Relaxed structures from a DFT study of Ru(acac)2(CO)2 adsorbed on Ru(0001) precovered with 13.2 Al per nm²

They can include metastable forms and reference structures, such as a clean host or a free molecule. Learned potentials proposed many of the starting structures, and made any amorphous part.

A slab (Al21Ru100), relaxed in rev-vdW-DF2 with the first 50 atoms held:
121
Lattice="13.5531 0 0 -6.7765 11.7373 0 0 0 22.5" pbc="T T F"
Ru 0 1.565 6
Ru 2.711 1.565 6
Ru 5.421 1.565 6
Ru 8.132 1.565 6
Ru 10.842 1.565 6
Ru -1.355 3.912 6
Ru 1.355 3.912 6
Ru 4.066 3.912 6
Ru 6.777 3.912 6
Ru 9.487 3.912 6
Ru -2.711 6.26 6
Ru 0 6.26 6
Ru 2.711 6.26 6
Ru 5.421 6.26 6
Ru 8.132 6.26 6
Ru -4.066 8.607 6
Ru -1.355 8.607 6
Ru 1.355 8.607 6
Ru 4.066 8.607 6
Ru 6.776 8.607 6
Ru -5.421 10.955 6
Ru -2.711 10.955 6
Ru 0 10.955 6
Ru 2.711 10.955 6
Ru 5.421 10.955 6
Ru 1.355 0.782 8.138
Ru 4.066 0.782 8.138
Ru 6.777 0.782 8.138
Ru 9.487 0.782 8.138
Ru 12.198 0.782 8.138
Ru 0 3.13 8.138
Ru 2.711 3.13 8.138
Ru 5.421 3.13 8.138
Ru 8.132 3.13 8.138
Ru 10.843 3.13 8.138
Ru -1.355 5.477 8.138
Ru 1.355 5.477 8.138
Ru 4.066 5.477 8.138
Ru 6.777 5.477 8.138
Ru 9.487 5.477 8.138
Ru -2.711 7.825 8.138
Ru 0 7.825 8.138
Ru 2.711 7.825 8.138
Ru 5.421 7.825 8.138
Ru 8.132 7.825 8.138
Ru -4.066 10.172 8.138
Ru -1.355 10.172 8.138
Ru 1.355 10.172 8.138
Ru 4.066 10.172 8.138
Ru 6.777 10.172 8.138
Ru -0.006 1.565 10.24
Ru 5.427 1.565 10.24
Ru -1.354 3.911 10.248
Ru 1.363 3.905 10.248
Ru 4.059 3.906 10.247
Ru 6.777 3.912 10.248
Ru 9.489 3.918 10.247
Ru 0.002 6.259 10.25
Ru 5.421 6.26 10.249
Ru -4.066 8.602 10.24
Ru -1.358 8.602 10.248
Ru 6.78 8.604 10.248
Ru -5.426 10.953 10.233
Ru -2.706 10.954 10.234
Ru -0.002 10.959 10.246
Ru 2.711 10.958 10.244
Ru 5.425 10.958 10.246
Ru 2.711 1.576 10.256
Ru 8.129 1.564 10.252
Ru 10.847 1.563 10.253
Ru -2.708 6.261 10.251
Ru 2.711 6.263 10.254
Ru 8.132 6.261 10.25
Ru 1.356 8.605 10.252
Ru 4.066 8.606 10.252
Ru 1.381 0.773 12.348
Ru 4.048 0.774 12.349
Ru 2.714 3.135 12.348
Ru -4.064 10.207 12.346
Ru 6.758 0.783 12.394
Ru 9.491 0.786 12.387
Ru 12.224 0.782 12.395
Ru 0.04 3.128 12.368
Ru 5.39 3.129 12.366
Ru 8.13 3.127 12.393
Ru 10.853 3.126 12.394
Ru 1.368 5.44 12.372
Ru 4.061 5.442 12.372
Ru -1.337 5.465 12.404
Ru 6.768 5.467 12.401
Ru 9.491 5.477 12.4
Ru -2.714 7.84 12.409
Ru 0 7.825 12.384
Ru 2.714 7.817 12.383
Ru 5.428 7.826 12.386
Ru 8.142 7.84 12.409
Ru -1.363 10.172 12.356
Ru 1.35 10.175 12.38
Ru 4.078 10.175 12.381
Ru 6.792 10.172 12.358
Al 2.712 0.035 14.449
Al 8.06 1.546 14.495
Al 10.914 1.545 14.495
Al 0.357 1.647 14.464
Al 5.065 1.652 14.464
Al -1.202 3.853 14.482
Al 6.625 3.855 14.482
Al 9.487 3.899 14.489
Al 2.712 6.022 14.463
Al 0.079 6.223 14.489
Al 5.343 6.223 14.491
Al -2.687 6.288 14.492
Al 8.109 6.289 14.494
Al 1.366 8.599 14.481
Al 4.053 8.599 14.482
Al -1.366 8.679 14.495
Al 6.785 8.679 14.498
Al -4.067 8.904 14.489
Al -0.152 11.001 14.477
Al 2.71 10.957 14.481
Al 5.572 11 14.479

A slab (Al21Ru100), relaxed in rev-vdW-DF2 with the first 50 atoms held:
121
Lattice="13.5531 0 0 -6.7765 11.7373 0 0 0 22.5" pbc="T T F"
Ru 0 1.565 6
Ru 2.711 1.565 6
Ru 5.421 1.565 6
Ru 8.132 1.565 6
Ru 10.842 1.565 6
Ru -1.355 3.912 6
Ru 1.355 3.912 6
Ru 4.066 3.912 6
Ru 6.777 3.912 6
Ru 9.487 3.912 6
Ru -2.711 6.26 6
Ru 0 6.26 6
Ru 2.711 6.26 6
Ru 5.421 6.26 6
Ru 8.132 6.26 6
Ru -4.066 8.607 6
Ru -1.355 8.607 6
Ru 1.355 8.607 6
Ru 4.066 8.607 6
Ru 6.776 8.607 6
Ru -5.421 10.955 6
Ru -2.711 10.955 6
Ru 0 10.955 6
Ru 2.711 10.955 6
Ru 5.421 10.955 6
Ru 1.355 0.782 8.138
Ru 4.066 0.782 8.138
Ru 6.777 0.782 8.138
Ru 9.487 0.782 8.138
Ru 12.198 0.782 8.138
Ru 0 3.13 8.138
Ru 2.711 3.13 8.138
Ru 5.421 3.13 8.138
Ru 8.132 3.13 8.138
Ru 10.843 3.13 8.138
Ru -1.355 5.477 8.138
Ru 1.355 5.477 8.138
Ru 4.066 5.477 8.138
Ru 6.777 5.477 8.138
Ru 9.487 5.477 8.138
Ru -2.711 7.825 8.138
Ru 0 7.825 8.138
Ru 2.711 7.825 8.138
Ru 5.421 7.825 8.138
Ru 8.132 7.825 8.138
Ru -4.066 10.172 8.138
Ru -1.355 10.172 8.138
Ru 1.355 10.172 8.138
Ru 4.066 10.172 8.138
Ru 6.777 10.172 8.138
Ru 8.134 1.558 10.249
Ru 10.844 1.557 10.245
Ru -1.354 3.909 10.23
Ru 4.071 3.914 10.246
Ru 6.778 3.915 10.236
Ru 9.486 3.912 10.242
Ru -2.716 6.262 10.238
Ru 0.005 6.265 10.237
Ru 5.425 6.259 10.236
Ru -4.067 8.6 10.238
Ru -1.351 8.609 10.248
Ru 4.063 8.611 10.25
Ru 6.776 8.605 10.242
Ru -5.423 10.957 10.229
Ru -2.703 10.955 10.237
Ru 5.416 10.958 10.245
Ru 0 1.563 10.257
Ru 2.713 1.562 10.254
Ru 5.421 1.561 10.254
Ru 1.355 3.916 10.254
Ru 2.709 6.26 10.254
Ru 8.133 6.259 10.261
Ru 1.357 8.606 10.253
Ru 0 10.955 10.253
Ru 2.714 10.955 10.255
Ru 10.85 3.145 12.34
Ru -1.367 5.464 12.336
Ru -2.721 7.816 12.344
Ru -4.08 10.163 12.335
Ru 6.798 10.164 12.339
Ru 1.36 0.771 12.369
Ru 4.066 0.771 12.391
Ru 6.785 0.793 12.407
Ru 9.493 0.797 12.413
Ru 12.207 0.782 12.41
Ru -0.005 3.134 12.368
Ru 2.721 3.132 12.374
Ru 5.439 3.138 12.367
Ru 8.131 3.145 12.351
Ru 1.349 5.478 12.39
Ru 4.087 5.483 12.368
Ru 6.774 5.471 12.38
Ru 9.503 5.463 12.41
Ru -0.014 7.815 12.405
Ru 2.73 7.82 12.408
Ru 5.439 7.811 12.351
Ru 8.131 7.838 12.41
Ru -1.368 10.159 12.404
Ru 1.36 10.171 12.402
Ru 4.087 10.163 12.414
Al 0.042 1.591 14.472
Al 2.682 1.557 14.47
Al 5.408 1.636 14.49
Al 8.144 1.772 14.49
Al 10.89 1.776 14.479
Al 1.333 3.894 14.468
Al 4.249 4.018 14.46
Al -2.522 4.574 14.454
Al 8.016 4.594 14.466
Al -0.176 6.134 14.472
Al 2.767 6.213 14.489
Al 6.634 6.988 14.468
Al -3.987 7.083 14.47
Al -1.538 8.504 14.485
Al 4.254 8.515 14.49
Al 1.335 8.571 14.488
Al -5.429 9.607 14.454
Al -2.91 10.867 14.472
Al 5.633 10.888 14.479
Al -0.044 10.958 14.489
Al 2.772 10.989 14.483

A slab (Al21Ru100), relaxed in rev-vdW-DF2 with the first 50 atoms held:
121
Lattice="13.5531 0 0 -6.7765 11.7373 0 0 0 22.5" pbc="T T F"
Ru 0 1.565 6
Ru 2.711 1.565 6
Ru 5.421 1.565 6
Ru 8.132 1.565 6
Ru 10.842 1.565 6
Ru -1.355 3.912 6
Ru 1.355 3.912 6
Ru 4.066 3.912 6
Ru 6.777 3.912 6
Ru 9.487 3.912 6
Ru -2.711 6.26 6
Ru 0 6.26 6
Ru 2.711 6.26 6
Ru 5.421 6.26 6
Ru 8.132 6.26 6
Ru -4.066 8.607 6
Ru -1.355 8.607 6
Ru 1.355 8.607 6
Ru 4.066 8.607 6
Ru 6.776 8.607 6
Ru -5.421 10.955 6
Ru -2.711 10.955 6
Ru 0 10.955 6
Ru 2.711 10.955 6
Ru 5.421 10.955 6
Ru 1.355 0.782 8.138
Ru 4.066 0.782 8.138
Ru 6.777 0.782 8.138
Ru 9.487 0.782 8.138
Ru 12.198 0.782 8.138
Ru 0 3.13 8.138
Ru 2.711 3.13 8.138
Ru 5.421 3.13 8.138
Ru 8.132 3.13 8.138
Ru 10.843 3.13 8.138
Ru -1.355 5.477 8.138
Ru 1.355 5.477 8.138
Ru 4.066 5.477 8.138
Ru 6.777 5.477 8.138
Ru 9.487 5.477 8.138
Ru -2.711 7.825 8.138
Ru 0 7.825 8.138
Ru 2.711 7.825 8.138
Ru 5.421 7.825 8.138
Ru 8.132 7.825 8.138
Ru -4.066 10.172 8.138
Ru -1.355 10.172 8.138
Ru 1.355 10.172 8.138
Ru 4.066 10.172 8.138
Ru 6.777 10.172 8.138
Ru -0.004 1.564 10.247
Ru 2.712 1.564 10.242
Ru 5.427 1.563 10.247
Ru -1.35 3.908 10.25
Ru 1.354 3.914 10.245
Ru 4.069 3.914 10.246
Ru 9.486 3.921 10.25
Ru -2.72 6.257 10.245
Ru 0.002 6.259 10.245
Ru 2.712 6.267 10.24
Ru 5.421 6.258 10.245
Ru 8.142 6.256 10.245
Ru 1.353 8.606 10.25
Ru -5.422 10.955 10.245
Ru -2.708 10.955 10.245
Ru 0.006 10.95 10.244
Ru 2.711 10.958 10.236
Ru 5.418 10.951 10.245
Ru 8.136 1.566 10.254
Ru 10.84 1.567 10.255
Ru 6.771 3.907 10.25
Ru -4.066 8.612 10.252
Ru -1.357 8.608 10.252
Ru 4.071 8.605 10.252
Ru 6.78 8.607 10.253
Ru 9.49 5.474 12.346
Ru 1.356 0.782 12.379
Ru 4.072 0.782 12.38
Ru 6.795 0.778 12.392
Ru 9.491 0.772 12.399
Ru 12.188 0.779 12.389
Ru -0.003 3.133 12.38
Ru 2.715 3.131 12.383
Ru 5.432 3.132 12.381
Ru 8.158 3.15 12.363
Ru 10.824 3.15 12.363
Ru -1.384 5.483 12.361
Ru 1.358 5.475 12.38
Ru 4.073 5.474 12.38
Ru 6.815 5.482 12.362
Ru -2.714 7.793 12.366
Ru -0.006 7.817 12.4
Ru 2.715 7.835 12.402
Ru 5.437 7.815 12.402
Ru 8.144 7.79 12.367
Ru -4.062 10.163 12.381
Ru -1.349 10.17 12.382
Ru 1.376 10.177 12.37
Ru 4.053 10.177 12.37
Ru 6.778 10.171 12.382
Al -0.052 1.595 14.488
Al 2.71 1.561 14.491
Al 5.474 1.594 14.489
Al 8.198 1.653 14.491
Al 10.778 1.654 14.492
Al 1.303 3.918 14.487
Al 4.119 3.917 14.487
Al -1.591 4.039 14.454
Al 7.013 4.037 14.456
Al -0.103 6.231 14.48
Al 5.525 6.229 14.478
Al 2.712 6.268 14.485
Al -4.065 8.353 14.459
Al -1.434 8.558 14.484
Al 6.857 8.559 14.483
Al 1.349 8.673 14.493
Al 4.072 8.673 14.492
Al -5.419 10.922 14.476
Al -2.712 10.921 14.478
Al 0.089 10.961 14.474
Al 5.332 10.962 14.473

A slab (Al21Ru100), relaxed in rev-vdW-DF2 with the first 50 atoms held:
121
Lattice="13.5531 0 0 -6.7765 11.7373 0 0 0 22.5" pbc="T T F"
Ru 0 1.565 6
Ru 2.711 1.565 6
Ru 5.421 1.565 6
Ru 8.132 1.565 6
Ru 10.842 1.565 6
Ru -1.355 3.912 6
Ru 1.355 3.912 6
Ru 4.066 3.912 6
Ru 6.777 3.912 6
Ru 9.487 3.912 6
Ru -2.711 6.26 6
Ru 0 6.26 6
Ru 2.711 6.26 6
Ru 5.421 6.26 6
Ru 8.132 6.26 6
Ru -4.066 8.607 6
Ru -1.355 8.607 6
Ru 1.355 8.607 6
Ru 4.066 8.607 6
Ru 6.776 8.607 6
Ru -5.421 10.955 6
Ru -2.711 10.955 6
Ru 0 10.955 6
Ru 2.711 10.955 6
Ru 5.421 10.955 6
Ru 1.355 0.782 8.138
Ru 4.066 0.782 8.138
Ru 6.777 0.782 8.138
Ru 9.487 0.782 8.138
Ru 12.198 0.782 8.138
Ru 0 3.13 8.138
Ru 2.711 3.13 8.138
Ru 5.421 3.13 8.138
Ru 8.132 3.13 8.138
Ru 10.843 3.13 8.138
Ru -1.355 5.477 8.138
Ru 1.355 5.477 8.138
Ru 4.066 5.477 8.138
Ru 6.777 5.477 8.138
Ru 9.487 5.477 8.138
Ru -2.711 7.825 8.138
Ru 0 7.825 8.138
Ru 2.711 7.825 8.138
Ru 5.421 7.825 8.138
Ru 8.132 7.825 8.138
Ru -4.066 10.172 8.138
Ru -1.355 10.172 8.138
Ru 1.355 10.172 8.138
Ru 4.066 10.172 8.138
Ru 6.777 10.172 8.138
Ru 2.708 1.563 10.229
Ru 5.425 1.566 10.239
Ru 8.13 1.57 10.232
Ru 10.841 1.568 10.246
Ru 1.353 3.916 10.241
Ru 4.07 3.915 10.24
Ru 9.488 3.912 10.237
Ru -2.704 6.263 10.248
Ru 2.708 6.259 10.247
Ru 5.425 6.255 10.233
Ru 8.133 6.261 10.238
Ru 4.064 8.606 10.249
Ru 6.779 8.603 10.245
Ru -2.708 10.949 10.24
Ru -0.001 10.951 10.246
Ru 2.71 10.951 10.248
Ru 0.002 1.566 10.253
Ru -1.349 3.912 10.256
Ru 6.779 3.913 10.266
Ru 0.001 6.258 10.252
Ru -4.063 8.611 10.255
Ru -1.356 8.608 10.252
Ru 1.357 8.606 10.251
Ru -5.42 10.954 10.253
Ru 5.418 10.952 10.253
Ru 4.063 0.801 12.338
Ru 6.782 0.799 12.345
Ru 2.73 3.112 12.338
Ru 4.089 5.468 12.346
Ru 1.366 0.785 12.368
Ru 9.476 0.791 12.361
Ru 12.191 0.785 12.375
Ru 0.015 3.125 12.398
Ru 5.414 3.121 12.403
Ru 8.148 3.128 12.385
Ru 10.833 3.134 12.366
Ru -1.363 5.471 12.41
Ru 1.377 5.464 12.407
Ru 6.787 5.486 12.384
Ru 9.472 5.465 12.35
Ru -2.717 7.815 12.409
Ru 0.003 7.822 12.401
Ru 2.725 7.807 12.403
Ru 5.428 7.804 12.363
Ru 8.133 7.809 12.367
Ru -4.06 10.18 12.398
Ru -1.353 10.19 12.406
Ru 1.351 10.185 12.401
Ru 4.063 10.167 12.38
Ru 6.779 10.16 12.376
Al 3.929 2.265 14.449
Al 0.011 1.532 14.475
Al 10.627 1.69 14.459
Al 6.9 2.266 14.456
Al 1.536 3.769 14.477
Al -1.412 3.861 14.495
Al 8.197 4.727 14.45
Al 5.418 4.832 14.457
Al -2.91 6.147 14.487
Al 2.902 6.128 14.485
Al 0.022 6.21 14.486
Al 6.778 8.364 14.461
Al -4.14 8.586 14.497
Al 1.373 8.618 14.492
Al 4.134 8.555 14.488
Al -1.39 8.651 14.487
Al -5.445 10.983 14.476
Al 2.697 11.041 14.488
Al 5.415 10.954 14.467
Al -2.748 11.182 14.478
Al -0.021 11.183 14.485

A slab (Al21C12H14O6Ru101), relaxed in rev-vdW-DF2 with the first 50 atoms held:
154
Lattice="13.5531 0 0 -6.7765 11.7373 0 0 0 30" pbc="T T F"
Ru 0 1.565 6
Ru 2.711 1.565 6
Ru 5.421 1.565 6
Ru 8.132 1.565 6
Ru 10.842 1.565 6
Ru -1.355 3.912 6
Ru 1.355 3.912 6
Ru 4.066 3.912 6
Ru 6.777 3.912 6
Ru 9.487 3.912 6
Ru -2.711 6.26 6
Ru 0 6.26 6
Ru 2.711 6.26 6
Ru 5.421 6.26 6
Ru 8.132 6.26 6
Ru -4.066 8.607 6
Ru -1.355 8.607 6
Ru 1.355 8.607 6
Ru 4.066 8.607 6
Ru 6.776 8.607 6
Ru -5.421 10.955 6
Ru -2.711 10.955 6
Ru 0 10.955 6
Ru 2.711 10.955 6
Ru 5.421 10.955 6
Ru 1.355 0.782 8.138
Ru 4.066 0.782 8.138
Ru 6.777 0.782 8.138
Ru 9.487 0.782 8.138
Ru 12.198 0.782 8.138
Ru 0 3.13 8.138
Ru 2.711 3.13 8.138
Ru 5.421 3.13 8.138
Ru 8.132 3.13 8.138
Ru 10.843 3.13 8.138
Ru -1.355 5.477 8.138
Ru 1.355 5.477 8.138
Ru 4.066 5.477 8.138
Ru 6.777 5.477 8.138
Ru 9.487 5.477 8.138
Ru -2.711 7.825 8.138
Ru 0 7.825 8.138
Ru 2.711 7.825 8.138
Ru 5.421 7.825 8.138
Ru 8.132 7.825 8.138
Ru -4.066 10.172 8.138
Ru -1.355 10.172 8.138
Ru 1.355 10.172 8.138
Ru 4.066 10.172 8.138
Ru 6.777 10.172 8.138
Ru 2.712 1.561 10.246
Ru 5.426 1.571 10.248
Ru -1.352 3.917 10.233
Ru 4.067 3.915 10.241
Ru 6.784 3.914 10.246
Ru 9.482 3.9 10.239
Ru -2.7 6.261 10.229
Ru 5.415 6.26 10.23
Ru -4.068 8.61 10.241
Ru -1.347 8.609 10.249
Ru 4.058 8.611 10.239
Ru 6.78 8.611 10.243
Ru -2.709 10.956 10.244
Ru 2.716 10.95 10.226
Ru 5.425 10.958 10.249
Ru 0.001 1.564 10.26
Ru 8.132 1.563 10.253
Ru 10.843 1.562 10.254
Ru 1.351 3.91 10.257
Ru -0.009 6.257 10.273
Ru 2.705 6.25 10.269
Ru 8.128 6.268 10.252
Ru 1.353 8.601 10.262
Ru -5.421 10.951 10.253
Ru 0 10.955 10.252
Ru 9.514 5.477 12.327
Ru -2.719 7.821 12.339
Ru 5.423 7.823 12.345
Ru 1.357 0.763 12.38
Ru 4.072 0.782 12.373
Ru 6.786 0.781 12.386
Ru 9.493 0.778 12.374
Ru 12.204 0.779 12.397
Ru -0.021 3.131 12.374
Ru 2.721 3.12 12.364
Ru 5.427 3.137 12.385
Ru 8.143 3.139 12.418
Ru 10.868 3.138 12.365
Ru -1.393 5.448 12.379
Ru 1.358 5.463 12.42
Ru 4.085 5.476 12.369
Ru 6.766 5.506 12.354
Ru 2.727 7.821 12.381
Ru 8.144 7.83 12.43
Ru -4.06 10.16 12.364
Ru -1.356 10.183 12.402
Ru 1.364 10.179 12.377
Ru 4.08 10.17 12.385
Ru 6.783 10.157 12.363
Ru -0.005 7.812 12.45
Al 1.332 3.824 14.444
Al 6.783 4.083 14.399
Al 9.66 4.1 14.422
Al -0.132 6.104 14.428
Al -3.992 6.939 14.354
Al 6.68 7.099 14.389
Al 4.2 8.534 14.446
Al -1.497 8.579 14.401
Al 2.68 1.521 14.476
Al 0.009 1.571 14.482
Al 5.428 1.595 14.493
Al 8.183 1.622 14.48
Al 10.885 1.688 14.478
Al 4.044 3.931 14.466
Al 2.799 6.23 14.465
Al 1.377 8.597 14.464
Al -5.412 10.647 14.471
Al 5.507 10.897 14.498
Al -2.785 10.969 14.472
Al 0.002 10.953 14.504
Al 2.763 10.968 14.474
O 8.881 5.162 15.79
C 7.458 4.9 16.149
C -2.958 7.291 16.091
O -2.061 8.212 16.149
O -0.459 5.818 16.171
C 6.739 6.234 16.347
H 5.645 6.085 16.396
H 7.989 3.098 17.25
H 2.016 6.465 17.156
O 10.962 4.308 17.323
C 7.159 7.187 17.342
C 7.439 4.04 17.405
C 0.042 5.653 17.364
Ru 9.971 6.099 17.381
H 5.199 8.127 17.365
H 11.806 1.776 17.635
H 6.4 3.788 17.669
H 0.786 7.612 17.702
H 6.575 9.212 17.742
C 1.131 6.57 17.81
O 8.329 7.296 17.832
C 6.173 8.195 17.867
C -1.568 3.862 17.959
C -0.396 4.614 18.176
H 7.888 4.561 18.277
C 11.851 2.469 18.495
C -2.636 6.87 18.752
H 1.417 6.386 18.852
H 6.041 8.024 18.948
H 10.907 2.357 19.048
H 0.226 4.347 19.031
H -0.851 2.186 19.126
O -2.028 7.379 19.605

A slab (Al21C12H14O6Ru101), relaxed in rev-vdW-DF2 with the first 50 atoms held:
154
Lattice="13.5531 0 0 -6.7765 11.7373 0 0 0 30" pbc="T T F"
Ru 0 1.565 6
Ru 2.711 1.565 6
Ru 5.421 1.565 6
Ru 8.132 1.565 6
Ru 10.842 1.565 6
Ru -1.355 3.912 6
Ru 1.355 3.912 6
Ru 4.066 3.912 6
Ru 6.777 3.912 6
Ru 9.487 3.912 6
Ru -2.711 6.26 6
Ru 0 6.26 6
Ru 2.711 6.26 6
Ru 5.421 6.26 6
Ru 8.132 6.26 6
Ru -4.066 8.607 6
Ru -1.355 8.607 6
Ru 1.355 8.607 6
Ru 4.066 8.607 6
Ru 6.776 8.607 6
Ru -5.421 10.955 6
Ru -2.711 10.955 6
Ru 0 10.955 6
Ru 2.711 10.955 6
Ru 5.421 10.955 6
Ru 1.355 0.782 8.138
Ru 4.066 0.782 8.138
Ru 6.777 0.782 8.138
Ru 9.487 0.782 8.138
Ru 12.198 0.782 8.138
Ru 0 3.13 8.138
Ru 2.711 3.13 8.138
Ru 5.421 3.13 8.138
Ru 8.132 3.13 8.138
Ru 10.843 3.13 8.138
Ru -1.355 5.477 8.138
Ru 1.355 5.477 8.138
Ru 4.066 5.477 8.138
Ru 6.777 5.477 8.138
Ru 9.487 5.477 8.138
Ru -2.711 7.825 8.138
Ru 0 7.825 8.138
Ru 2.711 7.825 8.138
Ru 5.421 7.825 8.138
Ru 8.132 7.825 8.138
Ru -4.066 10.172 8.138
Ru -1.355 10.172 8.138
Ru 1.355 10.172 8.138
Ru 4.066 10.172 8.138
Ru 6.777 10.172 8.138
Ru 8.132 1.55 10.224
Ru 10.844 1.563 10.247
Ru -1.358 3.914 10.243
Ru 1.354 3.919 10.246
Ru 4.071 3.918 10.247
Ru 6.776 3.899 10.223
Ru 9.489 3.911 10.235
Ru -2.717 6.264 10.244
Ru 0 6.263 10.244
Ru 2.713 6.264 10.244
Ru 5.426 6.259 10.227
Ru 4.066 8.611 10.243
Ru -5.42 10.957 10.248
Ru -2.709 10.951 10.25
Ru 5.413 10.957 10.249
Ru 0.009 1.565 10.253
Ru 2.708 1.565 10.252
Ru 5.418 1.562 10.259
Ru 8.135 6.259 10.268
Ru -4.059 8.602 10.253
Ru -1.355 8.612 10.253
Ru 1.359 8.605 10.265
Ru 6.777 8.602 10.257
Ru -0.003 10.953 10.26
Ru 2.716 10.956 10.252
Ru 8.133 3.133 12.317
Ru 6.768 5.429 12.344
Ru 1.357 0.777 12.382
Ru 4.067 0.795 12.395
Ru 6.787 0.799 12.394
Ru 9.489 0.796 12.396
Ru 12.205 0.807 12.365
Ru -0.002 3.141 12.369
Ru 5.435 3.137 12.362
Ru 10.836 3.139 12.356
Ru 2.72 3.151 12.364
Ru 9.497 5.431 12.379
Ru -1.366 5.478 12.357
Ru 1.36 5.482 12.37
Ru 4.086 5.486 12.363
Ru -2.714 7.805 12.417
Ru 0.01 7.822 12.384
Ru 2.724 7.821 12.411
Ru 5.429 7.793 12.353
Ru -4.078 10.174 12.363
Ru -1.357 10.175 12.432
Ru 1.362 10.174 12.393
Ru 4.072 10.168 12.418
Ru 6.773 10.176 12.369
Ru 8.136 7.829 12.453
Al 2.694 1.664 14.445
Al 8.108 4.504 14.417
Al -3.965 6.893 14.409
Al 6.679 6.87 14.372
Al -1.451 8.542 14.444
Al 4.254 8.538 14.439
Al -5.466 9.595 14.396
Al -2.88 10.949 14.429
Al 5.55 11.02 14.416
Al 0.046 1.598 14.482
Al 5.422 1.664 14.498
Al 10.85 1.667 14.488
Al 8.138 1.774 14.475
Al 1.346 3.933 14.471
Al -1.547 4.028 14.45
Al 4.298 4.057 14.464
Al -0.059 6.22 14.451
Al 2.758 6.209 14.474
Al 1.364 8.605 14.517
Al -0.015 11.002 14.488
Al 2.752 10.992 14.495
C 6.357 8 16.033
O 5.127 8.48 16.07
O -4.891 9.826 16.093
O -3.971 7.27 16.21
C -3.519 10.268 16.316
C -2.824 7.816 16.724
C -2.59 9.17 16.688
H -1.747 5.954 16.882
H 2.585 0.445 17.085
H -1.682 9.502 17.199
Ru 7.735 8.334 17.313
C -3.525 11.359 17.385
H 4.261 0.037 17.526
C -1.963 6.856 17.477
H -1.015 7.312 17.793
O 7.198 6.598 18.255
C 6.629 9.413 18.251
H -3.879 10.945 18.344
H -2.522 6.525 18.369
H 7.31 4.062 18.94
O -4.287 8.577 18.874
O 5.939 10.116 18.869
C 7.654 6.128 19.361
C 7.059 4.792 19.725
H 5.962 4.872 19.751
C -4.216 7.894 19.947
C 8.607 6.716 20.205
H -2.251 8.531 20.522
H 7.425 4.423 20.69
C -3.243 8.404 20.982
H 8.818 6.197 21.139
H -3.568 9.4 21.32
H -3.16 7.74 21.85
